Relaxed surfaces of PrCo2As2 (I4/mmm)

Miller indices refer to the conventional cell with roughly a = 4.0 Å, c = 10.2 Å. A slab's termination, or an adsorbate's site, needn't be the most stable one. Unless it was free, the lattice is the bulk crystal's, which may come from another functional.

A (001) slab (8 As, 8 Co and 4 Pr atoms, net moment 8.4 μB), relaxed in r2SCAN:
20
Lattice="4.049 0 0 0 8.0981 0 0 0 25.8027" pbc="T T F"
Pr 0 0 8.206
As 2.025 2.046 9.128
As 2.025 6.053 9.128
Co 0 2.033 10.336
Co 2.025 4.049 10.345
Co 0 6.065 10.336
Co 2.025 0 10.376
As 0 0 11.488
As 0 4.049 11.486
Pr 2.025 2.027 12.901
Pr 2.025 6.071 12.901
As 0 0 14.315
As 0 4.049 14.317
Co 2.025 0 15.427
Co 0 2.033 15.466
Co 2.025 4.049 15.457
Co 0 6.065 15.466
As 2.025 2.046 16.675
As 2.025 6.053 16.675
Pr 0 0 17.597

A (001) slab with H added as an adsorbate (16 As, 16 Co, 1 H and 8 Pr atoms, net moment 16.1 μB), relaxed in r2SCAN with the first 22 atoms held:
41
Lattice="8.0981 0 0 0 8.0981 0 0 0 25.8027" pbc="T T F"
Pr 0 0 6.956
Pr 4.049 0 6.956
As 2.025 2.046 7.878
As 6.074 2.046 7.878
As 2.025 6.053 7.878
As 6.074 6.053 7.878
Co 2.025 0 9.126
Co 6.074 0 9.126
Co 0 2.033 9.086
Co 4.049 2.033 9.086
Co 2.025 4.049 9.095
Co 6.074 4.049 9.095
Co 0 6.065 9.086
Co 4.049 6.065 9.086
As 0 0 10.238
As 4.049 0 10.238
As 0 4.049 10.236
As 4.049 4.049 10.236
Pr 2.025 2.027 11.651
Pr 6.074 2.027 11.651
Pr 2.025 6.071 11.651
Pr 6.074 6.071 11.651
As 4.056 0.001 13.078
As 8.092 0.001 13.078
As 4.078 4.05 13.078
As 8.069 4.05 13.078
Co 2.025 4.05 14.144
Co 2.025 0.001 14.174
Co 6.074 0.001 14.164
Co 4.072 2.031 14.217
Co 8.075 2.031 14.217
Co 4.071 6.069 14.217
Co 8.076 6.069 14.217
Co 6.074 4.05 14.284
As 2.025 2.068 15.34
As 2.025 6.032 15.341
As 6.074 1.991 15.456
As 6.074 6.108 15.456
Pr 0.142 0.001 16.491
Pr 3.908 0.001 16.491
H 2.025 0.002 17.858

A (001) slab with S added as an adsorbate (16 As, 16 Co, 8 Pr and 1 S atoms, net moment 15.8 μB), relaxed in r2SCAN with the first 22 atoms held:
41
Lattice="8.0981 0 0 0 8.0981 0 0 0 25.8027" pbc="T T F"
Pr 0 0 6.956
Pr 4.049 0 6.956
As 2.025 2.046 7.878
As 6.074 2.046 7.878
As 2.025 6.053 7.878
As 6.074 6.053 7.878
Co 2.025 0 9.126
Co 6.074 0 9.126
Co 0 2.033 9.086
Co 4.049 2.033 9.086
Co 2.025 4.049 9.095
Co 6.074 4.049 9.095
Co 0 6.065 9.086
Co 4.049 6.065 9.086
As 0 0 10.238
As 4.049 0 10.238
As 0 4.049 10.236
As 4.049 4.049 10.236
Pr 2.025 2.027 11.651
Pr 6.074 2.027 11.651
Pr 2.025 6.071 11.651
Pr 6.074 6.071 11.651
As 4.056 0 13.089
As 8.091 0 13.089
As 4.086 4.049 13.084
As 8.061 4.049 13.084
Co 2.025 4.049 14.125
Co 2.024 0 14.174
Co 6.074 0 14.19
Co 4.066 2.03 14.219
Co 8.081 2.03 14.219
Co 4.066 6.069 14.219
Co 8.081 6.069 14.219
Co 6.074 4.049 14.287
As 2.025 2.057 15.311
As 2.025 6.041 15.312
As 6.074 2.01 15.445
As 6.074 6.088 15.444
Pr 0.123 0 16.616
Pr 3.926 0 16.616
S 2.024 0.001 18.49
